Relaxed structures: Imma Zn2SnO4(001) [spinel (100)] on I-4 ZnIn2Te4(100)

2 cells of Zn2SnO4(001) on 1 of ZnIn2Te4(100), with [100] along [010]; the film is strained by +2.8% and −0.7% in the plane and −1.2% along its normal. The learned potential PET-MAD placed the film on the substrate, for up to three pairs of terminations. DFT then relaxed up to 6 Å on each side of the interface, with the rest of the substrate held and the rest of the film rigid, and the same atoms of each slab alone.

The interface (16 In, 96 O, 24 Sn, 32 Te and 56 Zn atoms), relaxed in r2SCAN+rVV10:
224
Lattice="6.1529 0 0 0 12.3832 0 0 0 64" pbc="T T F"
Te 1.627 7.568 6.745
Te 4.676 10.902 6.679
In 0.036 9.179 8.249
Zn 2.68 6.663 8.838
In 3.502 11.873 8.892
Te 1.449 4.566 9.827
Te 4.843 1.67 9.957
Te 4.487 7.923 10.188
Te 1.483 10.669 10.284
Zn 0.001 0.03 11.621
In 3.058 3.113 11.616
In 6.142 6.186 11.62
Te 4.524 10.746 12.922
Te 1.766 7.829 13.059
Te 1.31 1.637 13.241
Te 4.705 4.555 13.378
In 3.076 0 14.688
Zn 3.076 6.192 14.688
In 0 9.287 14.688
Te 1.447 4.555 15.998
Te 4.843 1.637 16.135
Te 4.387 7.829 16.317
Te 1.629 10.746 16.454
Zn 0 0 17.764
In 3.076 3.096 17.764
In 0 6.192 17.764
Te 4.524 10.746 19.075
Te 1.766 7.829 19.212
Te 1.31 1.637 19.393
Te 4.705 4.555 19.53
In 3.076 0 20.841
Zn 3.076 6.192 20.841
In 0 9.287 20.841
Te 1.447 4.555 22.151
Te 4.843 1.637 22.288
Te 4.387 7.829 22.47
Te 1.629 10.746 22.607
Zn 0 0 23.917
In 3.076 3.096 23.917
In 0 6.192 23.917
Te 4.524 10.746 25.228
Te 1.766 7.829 25.365
Te 1.31 1.637 25.546
Te 4.705 4.555 25.683
In 2.981 12.281 26.935
In 6.083 9.178 26.988
Zn 3.105 6.213 27.074
Te 4.619 1.786 28.153
Te 1.42 4.747 28.45
Te 4.48 7.788 28.778
Te 1.608 10.626 28.768
Zn 0.186 0.29 29.234
In 3.075 3.172 30.088
In 0.455 6.611 30.539
Te 1.025 1.656 31.194
Te 4.135 5.32 31.695
Zn 1.731 6.396 32.897
Zn 1.879 0.13 33.072
O 4.777 4.687 33.472
O 5.032 7.963 33.542
O 5.045 10.809 33.63
O 5.178 1.799 33.735
Zn 0.392 3.139 33.744
Zn 3.673 9.407 33.749
O 1.689 4.664 33.82
O 1.936 8.066 33.825
Zn 0.248 9.409 33.758
O 1.979 10.813 33.818
Zn 3.726 2.993 33.948
O 2.092 1.846 33.982
Zn 5.058 0.066 34.597
Zn 4.988 6.482 34.713
O 3.315 6.314 35.83
O 0.581 0.123 35.882
O 3.373 0.131 35.901
O 0.523 3.223 35.931
O 3.357 3.279 35.944
Sn 1.895 4.781 35.865
O 0.499 6.348 35.866
Sn 1.935 7.893 35.873
O 0.544 9.433 35.901
O 3.372 9.404 35.894
Sn 1.98 10.959 35.881
Sn 1.953 1.686 35.993
Zn 5.031 3.232 37.1
Zn 5.033 9.421 37.051
O 1.928 4.901 37.906
O 1.946 7.754 37.909
O 1.961 11.075 37.923
Zn 0.412 0.099 38.025
Zn 3.507 0.105 38.022
O 1.956 1.551 37.992
Zn 0.405 6.338 38.025
Zn 3.467 6.322 38.02
O 5.032 1.558 38.13
O 5.014 4.908 38.13
O 5.014 7.756 38.123
O 5.035 11.074 38.13
Zn 1.946 3.233 38.984
Zn 1.946 9.425 38.984
O 0.289 0.138 40.162
O 3.604 0.137 40.162
Sn 5.023 1.685 40.159
O 0.289 3.233 40.158
O 3.604 3.233 40.158
Sn 5.023 4.781 40.16
O 0.289 6.329 40.162
O 3.604 6.329 40.162
Sn 5.023 7.877 40.159
O 0.289 9.425 40.158
O 3.604 9.425 40.158
Sn 5.023 10.973 40.16
Zn 1.946 0.137 41.335
Zn 1.946 6.329 41.335
O 5.022 1.8 42.196
O 5.022 4.666 42.196
O 5.022 7.992 42.196
O 5.022 10.857 42.196
Zn 0.407 3.232 42.3
Zn 3.484 3.233 42.299
Zn 0.407 9.424 42.3
Zn 3.484 9.424 42.299
O 1.946 1.8 42.404
O 1.946 4.666 42.404
O 1.946 7.991 42.404
O 1.946 10.858 42.404
Zn 5.022 0.137 43.264
Zn 5.022 6.329 43.264
O 0.527 0.137 44.437
O 3.365 0.137 44.437
Sn 1.946 1.685 44.44
O 0.527 3.233 44.441
O 3.365 3.233 44.441
Sn 1.946 4.781 44.439
O 0.527 6.329 44.437
O 3.365 6.329 44.437
Sn 1.946 7.877 44.44
O 0.527 9.425 44.441
O 3.365 9.425 44.441
Sn 1.946 10.973 44.439
Zn 5.023 3.233 45.614
Zn 5.023 9.425 45.614
O 1.946 1.57 46.475
O 1.946 4.896 46.476
O 1.946 7.761 46.475
O 1.946 11.088 46.476
Zn 0.407 0.137 46.579
Zn 3.484 0.137 46.58
Zn 0.407 6.329 46.579
Zn 3.484 6.328 46.58
O 5.022 1.571 46.683
O 5.022 4.895 46.683
O 5.022 7.762 46.683
O 5.022 11.087 46.683
Zn 1.946 3.233 47.544
Zn 1.946 9.425 47.544
O 0.289 0.138 48.721
O 3.604 0.137 48.721
Sn 5.023 1.685 48.719
O 0.289 3.233 48.717
O 3.604 3.233 48.717
Sn 5.023 4.781 48.72
O 0.289 6.329 48.721
O 3.604 6.329 48.721
Sn 5.023 7.877 48.719
O 0.289 9.425 48.717
O 3.604 9.425 48.717
Sn 5.023 10.973 48.72
Zn 1.946 0.137 49.894
Zn 1.946 6.329 49.894
O 5.022 1.8 50.755
O 5.022 4.666 50.755
O 5.022 7.992 50.755
O 5.022 10.857 50.755
Zn 0.407 3.232 50.859
Zn 3.484 3.233 50.858
Zn 0.407 9.424 50.859
Zn 3.484 9.424 50.858
O 1.946 1.8 50.963
O 1.946 4.666 50.963
O 1.946 7.991 50.963
O 1.946 10.858 50.963
Zn 5.022 0.137 51.824
Zn 5.022 6.329 51.824
O 0.537 0.136 52.996
O 3.354 0.135 52.995
Sn 1.946 1.684 53
O 0.54 3.231 52.97
O 3.351 3.232 52.97
Sn 1.946 4.779 52.999
O 0.537 6.327 52.996
O 3.354 6.327 52.995
Sn 1.946 7.875 53
O 0.54 9.423 52.97
O 3.351 9.423 52.97
Sn 1.946 10.971 52.999
Zn 5.022 3.231 54.079
Zn 5.022 9.423 54.079
O 1.943 1.589 55.048
O 1.942 4.872 55.049
O 1.943 7.78 55.048
O 1.942 11.063 55.049
Zn 0.435 0.136 55.144
Zn 3.447 0.135 55.148
O 5.019 1.569 55.103
O 5.019 4.894 55.103
Zn 0.435 6.327 55.144
Zn 3.447 6.327 55.148
O 5.019 7.761 55.103
O 5.019 11.086 55.103
Zn 1.946 3.229 56.2
Zn 1.946 9.421 56.2
Sn 5.021 1.691 57.106
Sn 5.022 4.771 57.108
Sn 5.021 7.882 57.106
Sn 5.022 10.963 57.108
O 0.19 0.136 57.268
O 3.698 0.134 57.269
O 0.219 3.232 57.318
O 3.67 3.233 57.321
O 0.19 6.327 57.268
O 3.698 6.325 57.269
O 0.219 9.423 57.318
O 3.67 9.424 57.321

The strained slab of Imma Zn2SnO4(001) [spinel (100)] alone (96 O, 24 Sn and 48 Zn atoms), relaxed in r2SCAN+rVV10:
168
Lattice="6.1529 0 0 0 12.3832 0 0 0 38.4" pbc="T T F"
Zn 1.021 0.251 7.258
O 5.588 1.293 7.252
Zn 1.026 6.441 7.256
O 5.592 7.481 7.251
O 4.865 4.415 7.446
O 4.861 10.608 7.445
Zn 3.338 3.368 7.518
Zn 3.33 9.566 7.514
O 2.107 1.89 7.702
Zn 0.103 3.102 7.678
O 1.72 4.702 7.675
O 2.109 8.081 7.701
Zn 0.094 9.29 7.681
O 1.716 10.896 7.675
Zn 4.736 6.149 8.329
Zn 4.731 12.343 8.327
O 3.337 0.101 9.703
O 0.569 0.163 9.713
O 3.341 6.293 9.703
O 0.569 6.353 9.712
Sn 1.982 1.704 9.758
O 0.502 3.196 9.757
O 3.335 3.271 9.761
Sn 1.88 4.768 9.751
Sn 1.983 7.895 9.756
O 0.5 9.385 9.756
O 3.333 9.464 9.761
Sn 1.877 10.958 9.751
Zn 4.996 3.236 10.921
Zn 4.994 9.427 10.921
O 1.969 1.564 11.783
O 1.926 4.897 11.78
O 1.969 7.756 11.782
O 1.925 11.089 11.78
Zn 3.481 0.115 11.874
Zn 0.398 0.157 11.856
Zn 0.399 6.349 11.855
Zn 3.481 6.307 11.874
O 5.017 1.567 11.973
O 5.021 4.902 11.973
O 5.016 7.759 11.973
O 5.019 11.093 11.973
Zn 1.95 3.234 12.831
Zn 1.95 9.425 12.831
O 0.293 0.138 14.008
O 3.608 0.138 14.008
Sn 5.027 1.686 14.006
O 0.293 3.234 14.004
O 3.608 3.234 14.004
Sn 5.027 4.782 14.007
O 0.293 6.33 14.008
O 3.608 6.33 14.008
Sn 5.027 7.878 14.006
O 0.293 9.425 14.004
O 3.608 9.426 14.004
Sn 5.027 10.974 14.007
Zn 1.95 0.138 15.181
Zn 1.95 6.33 15.181
O 5.027 1.801 16.042
O 5.027 4.667 16.042
O 5.027 7.993 16.042
O 5.027 10.858 16.042
Zn 0.412 3.233 16.146
Zn 3.488 3.234 16.145
Zn 0.412 9.425 16.146
Zn 3.488 9.425 16.145
O 1.95 1.8 16.25
O 1.95 4.667 16.25
O 1.95 7.992 16.25
O 1.95 10.859 16.25
Zn 5.027 0.138 17.11
Zn 5.027 6.33 17.11
O 0.532 0.138 18.284
O 3.369 0.138 18.284
Sn 1.951 1.686 18.286
O 0.532 3.234 18.288
O 3.369 3.234 18.288
Sn 1.95 4.782 18.285
O 0.532 6.33 18.284
O 3.369 6.33 18.284
Sn 1.951 7.878 18.286
O 0.532 9.426 18.288
O 3.369 9.426 18.288
Sn 1.95 10.974 18.285
Zn 5.027 3.234 19.461
Zn 5.027 9.426 19.461
O 1.95 1.571 20.322
O 1.95 4.897 20.322
O 1.95 7.762 20.322
O 1.95 11.089 20.322
Zn 0.411 0.138 20.425
Zn 3.488 0.138 20.426
Zn 0.411 6.329 20.425
Zn 3.488 6.329 20.426
O 5.027 1.571 20.53
O 5.027 4.896 20.53
O 5.027 7.763 20.53
O 5.027 11.088 20.53
Zn 1.95 3.234 21.39
Zn 1.95 9.425 21.39
O 0.293 0.138 22.567
O 3.608 0.138 22.567
Sn 5.027 1.686 22.565
O 0.293 3.234 22.563
O 3.608 3.234 22.563
Sn 5.027 4.782 22.566
O 0.293 6.33 22.567
O 3.608 6.33 22.567
Sn 5.027 7.878 22.565
O 0.293 9.425 22.563
O 3.608 9.426 22.563
Sn 5.027 10.974 22.566
Zn 1.95 0.138 23.74
Zn 1.95 6.33 23.74
O 5.027 1.801 24.602
O 5.027 4.667 24.601
O 5.027 7.993 24.602
O 5.027 10.858 24.601
Zn 0.412 3.233 24.706
Zn 3.488 3.234 24.705
Zn 0.412 9.425 24.706
Zn 3.488 9.425 24.705
O 1.95 1.8 24.809
O 1.95 4.667 24.809
O 1.95 7.992 24.809
O 1.95 10.859 24.809
Zn 5.027 0.138 25.67
Zn 5.027 6.33 25.67
O 0.542 0.137 26.842
O 3.358 0.136 26.841
Sn 1.951 1.685 26.846
O 0.544 3.232 26.816
O 3.356 3.233 26.817
Sn 1.95 4.78 26.845
O 0.542 6.328 26.842
O 3.358 6.328 26.841
Sn 1.951 7.876 26.846
O 0.544 9.424 26.816
O 3.356 9.424 26.817
Sn 1.95 10.972 26.845
Zn 5.026 3.232 27.925
Zn 5.026 9.424 27.925
O 1.948 1.589 28.894
O 5.023 1.57 28.949
O 1.946 4.873 28.895
O 5.023 4.895 28.95
O 1.948 7.781 28.894
O 5.023 7.761 28.949
O 1.946 11.064 28.895
O 5.023 11.087 28.95
Zn 0.44 0.137 28.991
Zn 3.452 0.136 28.995
Zn 0.44 6.328 28.991
Zn 3.452 6.328 28.995
Zn 1.95 3.23 30.046
Zn 1.95 9.421 30.046
Sn 5.025 1.692 30.952
Sn 5.026 4.772 30.954
Sn 5.025 7.883 30.952
Sn 5.026 10.964 30.954
O 0.195 0.137 31.114
O 3.702 0.135 31.115
O 0.195 6.328 31.114
O 3.702 6.326 31.115
O 0.223 3.233 31.164
O 3.674 3.233 31.168
O 0.223 9.424 31.164
O 3.674 9.425 31.168

The interface (16 In, 96 O, 24 Sn, 32 Te and 56 Zn atoms), relaxed in r2SCAN+rVV10:
224
Lattice="6.1529 0 0 0 12.3832 0 0 0 67.2" pbc="T T F"
Te 4.676 10.902 7.696
Te 1.627 7.568 7.762
In 0.036 9.179 9.266
Zn 2.68 6.663 9.855
In 3.502 11.873 9.909
Te 1.449 4.566 10.844
Te 4.843 1.67 10.974
Te 4.487 7.923 11.205
Te 1.483 10.669 11.301
Zn 0.001 0.03 12.638
In 3.058 3.113 12.633
In 6.142 6.186 12.637
Te 4.524 10.746 13.939
Te 1.766 7.829 14.076
Te 1.31 1.637 14.257
Te 4.705 4.555 14.395
In 3.076 0 15.705
Zn 3.076 6.192 15.705
In 0 9.287 15.705
Te 1.447 4.555 17.015
Te 4.843 1.637 17.152
Te 4.387 7.829 17.334
Te 1.629 10.746 17.471
Zn 0 0 18.781
In 3.076 3.096 18.781
In 0 6.192 18.781
Te 4.524 10.746 20.092
Te 1.766 7.829 20.229
Te 1.31 1.637 20.41
Te 4.705 4.555 20.547
In 3.076 0 21.858
Zn 3.076 6.192 21.858
In 0 9.287 21.858
Te 1.447 4.555 23.168
Te 4.843 1.637 23.305
Te 4.387 7.829 23.487
Te 1.629 10.746 23.624
Zn 0 0 24.934
In 3.076 3.096 24.934
In 0 6.192 24.934
Te 4.524 10.746 26.245
Te 1.766 7.829 26.382
Te 1.31 1.637 26.563
Te 4.705 4.555 26.7
Zn 3.077 6.224 28.017
In 6.151 9.277 28.012
In 3.064 12.356 28.017
Te 4.736 1.775 29.362
Te 1.592 4.512 29.399
Te 4.386 7.848 29.694
Te 1.578 10.749 29.809
Zn 0.284 0.478 30.738
In 5.73 5.691 30.865
In 3.147 3.086 31.374
Te 1.791 1.101 32.679
Te 4.689 4.582 33.093
O 2.868 3.426 35.531
O 0.192 6.505 35.532
O 0.17 0.28 35.599
O 2.907 0.294 35.635
Sn 1.522 1.85 35.642
O 0.207 3.438 35.616
O 2.903 6.511 35.566
O 0.226 9.594 35.593
O 2.873 9.595 35.607
Sn 1.551 4.972 35.769
Sn 1.549 8.046 35.77
Sn 1.549 11.155 35.79
Zn 4.619 0.292 36.715
Zn 4.623 6.496 36.712
O 1.551 1.966 37.675
Zn 3.114 3.37 37.708
Zn 6.14 3.379 37.726
Zn 3.113 9.589 37.748
Zn 6.125 9.59 37.742
O 4.622 1.946 37.834
O 1.56 4.841 37.76
O 4.621 4.846 37.824
O 1.538 8.145 37.767
O 4.622 8.133 37.835
O 1.54 11.017 37.786
O 4.621 11.029 37.844
Zn 1.547 0.335 38.771
Zn 1.547 6.489 38.818
O 3.214 0.305 39.895
O 6.03 0.307 39.895
Sn 4.621 1.85 39.878
O 3.211 3.394 39.872
O 6.032 3.396 39.872
Sn 4.619 4.939 39.872
O 3.22 6.492 39.904
O 6.023 6.488 39.901
Sn 4.623 8.04 39.882
O 3.216 9.586 39.884
O 6.028 9.586 39.885
Sn 4.623 11.139 39.881
Zn 1.545 3.397 41.049
Zn 1.545 9.588 41.049
O 4.622 1.733 41.91
O 4.621 5.06 41.91
O 4.622 7.925 41.91
O 4.621 11.251 41.91
Zn 0.007 0.3 42.014
Zn 3.083 0.3 42.013
Zn 0.007 6.492 42.014
Zn 3.083 6.492 42.013
O 1.545 1.734 42.117
O 1.545 5.059 42.118
O 1.545 7.926 42.117
O 1.545 11.25 42.118
Zn 4.622 3.396 42.978
Zn 4.622 9.588 42.978
O 0.127 0.301 44.155
O 2.964 0.301 44.155
Sn 1.545 1.849 44.153
O 0.126 3.397 44.151
O 2.964 3.396 44.151
Sn 1.545 4.945 44.154
O 0.127 6.492 44.155
O 2.964 6.492 44.155
Sn 1.545 8.04 44.153
O 0.126 9.588 44.151
O 2.964 9.588 44.151
Sn 1.545 11.136 44.154
Zn 4.622 0.301 45.328
Zn 4.622 6.492 45.328
O 1.545 1.964 46.19
O 1.545 4.829 46.189
O 1.545 8.155 46.19
O 1.545 11.021 46.189
Zn 0.006 3.396 46.293
Zn 3.083 3.396 46.294
Zn 0.006 9.588 46.293
Zn 3.083 9.588 46.294
O 4.622 1.963 46.397
O 4.621 4.83 46.397
O 4.622 8.155 46.397
O 4.621 11.021 46.397
Zn 1.545 0.301 47.258
Zn 1.545 6.492 47.258
O 3.203 0.301 48.431
O 6.041 0.301 48.431
Sn 4.622 1.849 48.434
O 3.203 3.397 48.435
O 6.041 3.397 48.435
Sn 4.622 4.945 48.433
O 3.203 6.492 48.431
O 6.041 6.492 48.431
Sn 4.622 8.04 48.434
O 3.203 9.588 48.435
O 6.041 9.588 48.435
Sn 4.622 11.136 48.433
Zn 1.545 3.397 49.608
Zn 1.545 9.588 49.608
O 4.622 1.733 50.469
O 4.621 5.06 50.469
O 4.622 7.925 50.469
O 4.621 11.251 50.469
Zn 0.007 0.3 50.573
Zn 3.083 0.3 50.572
Zn 0.007 6.492 50.573
Zn 3.083 6.492 50.572
O 1.545 1.734 50.677
O 1.545 5.059 50.677
O 1.545 7.926 50.677
O 1.545 11.25 50.677
Zn 4.622 3.396 51.537
Zn 4.622 9.588 51.537
O 0.127 0.301 52.715
O 2.964 0.301 52.715
Sn 1.545 1.849 52.712
O 0.126 3.397 52.711
O 2.964 3.396 52.711
Sn 1.545 4.945 52.713
O 0.127 6.492 52.715
O 2.964 6.492 52.715
Sn 1.545 8.04 52.712
O 0.126 9.588 52.711
O 2.964 9.588 52.711
Sn 1.545 11.136 52.713
Zn 4.622 0.301 53.888
Zn 4.622 6.492 53.888
O 1.545 1.964 54.749
O 1.545 4.829 54.748
O 1.545 8.155 54.749
O 1.545 11.021 54.748
O 4.621 1.973 54.919
Zn 0.006 3.396 54.852
Zn 3.083 3.396 54.853
O 4.621 4.82 54.919
O 4.621 8.165 54.919
Zn 0.006 9.588 54.852
Zn 3.083 9.588 54.853
O 4.621 11.012 54.919
Zn 1.546 0.3 55.803
Zn 1.546 6.492 55.803
O 3.219 0.299 56.942
O 6.023 0.3 56.94
Sn 4.622 4.964 56.949
O 3.219 6.491 56.942
O 6.023 6.491 56.94
Sn 4.622 11.155 56.949
Sn 4.622 1.827 56.95
O 3.248 3.395 57.032
O 5.995 3.396 57.03
Sn 4.622 8.019 56.95
O 3.248 9.586 57.032
O 5.995 9.588 57.03
Zn 1.543 3.395 58.356
Zn 1.543 9.587 58.356
Zn 0.203 0.3 59.081
Zn 2.881 0.299 59.077
O 4.62 1.635 59.061
O 4.616 5.158 59.059
Zn 0.203 6.492 59.081
Zn 2.881 6.491 59.077
O 4.62 7.827 59.061
O 4.616 11.35 59.059
O 1.543 1.711 59.202
O 1.541 5.08 59.203
O 1.543 7.902 59.202
O 1.541 11.271 59.203
Zn 4.612 3.397 59.488
Zn 4.612 9.588 59.488

The strained slab of Imma Zn2SnO4(001) [spinel (100)] alone (96 O, 24 Sn and 48 Zn atoms), relaxed in r2SCAN+rVV10:
168
Lattice="6.1529 0 0 0 12.3832 0 0 0 38.4" pbc="T T F"
O 0.189 0.304 7.239
O 2.893 0.304 7.239
O 0.189 6.495 7.239
O 2.893 6.495 7.239
O 0.219 3.4 7.278
O 2.863 3.4 7.279
O 0.219 9.591 7.278
O 2.863 9.591 7.279
Sn 1.541 1.843 7.444
Sn 1.541 4.957 7.444
Sn 1.541 8.034 7.444
Sn 1.541 11.148 7.444
Zn 4.617 0.304 8.372
Zn 4.617 6.496 8.372
O 1.541 1.96 9.443
Zn 3.113 3.4 9.413
Zn 6.122 3.4 9.412
O 1.541 4.839 9.443
O 1.541 8.152 9.442
Zn 3.113 9.591 9.413
Zn 6.122 9.591 9.412
O 1.541 11.031 9.442
O 4.617 1.944 9.511
O 4.618 4.856 9.511
O 4.617 8.136 9.511
O 4.618 11.047 9.511
Zn 1.542 0.304 10.491
Zn 1.542 6.496 10.491
O 3.215 0.304 11.582
O 6.021 0.304 11.582
Sn 4.619 1.853 11.559
O 3.211 3.4 11.556
O 6.026 3.4 11.556
Sn 4.618 4.947 11.56
O 3.215 6.496 11.582
O 6.021 6.496 11.582
Sn 4.618 8.045 11.559
O 3.211 9.592 11.556
O 6.026 9.592 11.556
Sn 4.618 11.139 11.56
Zn 1.542 3.401 12.731
Zn 1.542 9.592 12.731
O 4.619 1.738 13.591
O 4.618 5.064 13.592
O 4.619 7.929 13.591
O 4.618 11.255 13.592
Zn 0.004 0.304 13.696
Zn 3.08 0.305 13.695
Zn 0.004 6.496 13.696
Zn 3.08 6.496 13.695
O 1.542 1.738 13.8
O 1.542 5.063 13.8
O 1.542 7.93 13.8
O 1.542 11.255 13.8
Zn 4.619 3.401 14.66
Zn 4.619 9.592 14.66
O 0.123 0.305 15.837
O 2.961 0.305 15.837
Sn 1.542 1.853 15.835
O 0.123 3.401 15.833
O 2.961 3.401 15.833
Sn 1.542 4.949 15.836
O 0.123 6.497 15.837
O 2.961 6.497 15.837
Sn 1.542 8.045 15.835
O 0.123 9.592 15.833
O 2.961 9.592 15.833
Sn 1.542 11.14 15.836
Zn 4.619 0.305 17.01
Zn 4.619 6.497 17.01
O 1.542 1.968 17.872
O 1.542 4.833 17.871
O 1.542 8.16 17.872
O 1.542 11.025 17.871
Zn 0.003 3.4 17.974
Zn 3.08 3.4 17.976
Zn 0.003 9.592 17.974
Zn 3.08 9.592 17.976
O 4.619 1.967 18.079
O 4.618 4.834 18.079
O 4.619 8.159 18.079
O 4.618 11.026 18.079
Zn 1.542 0.305 18.94
Zn 1.542 6.497 18.94
O 3.2 0.305 20.113
O 6.037 0.305 20.113
Sn 4.619 1.853 20.116
O 3.2 3.401 20.117
O 6.038 3.401 20.117
Sn 4.619 4.949 20.115
O 3.2 6.497 20.113
O 6.037 6.497 20.113
Sn 4.619 8.045 20.116
O 3.2 9.592 20.117
O 6.038 9.592 20.117
Sn 4.619 11.14 20.115
Zn 1.542 3.401 21.29
Zn 1.542 9.592 21.29
O 4.619 1.738 22.151
O 4.618 5.064 22.151
O 4.619 7.929 22.151
O 4.618 11.255 22.151
Zn 0.004 0.304 22.255
Zn 3.08 0.305 22.254
Zn 0.004 6.496 22.255
Zn 3.08 6.496 22.254
O 1.542 1.738 22.359
O 1.542 5.063 22.359
O 1.542 7.93 22.359
O 1.542 11.255 22.359
Zn 4.619 3.401 23.219
Zn 4.619 9.592 23.219
O 0.123 0.305 24.396
O 2.961 0.305 24.396
Sn 1.542 1.853 24.394
O 0.123 3.401 24.393
O 2.961 3.401 24.393
Sn 1.542 4.949 24.395
O 0.123 6.497 24.396
O 2.961 6.497 24.396
Sn 1.542 8.045 24.394
O 0.123 9.592 24.393
O 2.961 9.592 24.393
Sn 1.542 11.14 24.395
Zn 4.619 0.305 25.57
Zn 4.619 6.497 25.57
O 1.542 1.968 26.431
O 1.542 4.833 26.43
O 1.542 8.16 26.431
O 1.542 11.025 26.43
Zn 0.003 3.4 26.534
Zn 3.08 3.4 26.535
Zn 0.003 9.592 26.534
Zn 3.08 9.592 26.535
O 4.617 1.978 26.601
O 4.617 4.825 26.601
O 4.617 8.169 26.601
O 4.617 11.016 26.601
Zn 1.543 0.304 27.485
Zn 1.543 6.496 27.485
O 3.216 0.304 28.624
O 6.02 0.304 28.622
Sn 4.619 1.832 28.632
Sn 4.619 4.968 28.631
O 3.216 6.495 28.624
O 6.02 6.495 28.622
Sn 4.619 8.023 28.632
Sn 4.619 11.159 28.631
O 3.245 3.399 28.714
O 5.992 3.401 28.712
O 3.245 9.591 28.714
O 5.992 9.592 28.712
Zn 1.54 3.4 30.038
Zn 1.54 9.591 30.038
O 4.617 1.64 30.743
O 4.613 5.162 30.741
O 4.617 7.831 30.743
O 4.613 11.354 30.741
Zn 0.2 0.305 30.763
Zn 2.878 0.304 30.759
Zn 0.2 6.496 30.763
Zn 2.878 6.495 30.759
O 1.54 1.715 30.884
O 1.538 5.084 30.886
O 1.54 7.906 30.884
O 1.538 11.275 30.886
Zn 4.609 3.401 31.17
Zn 4.609 9.592 31.17
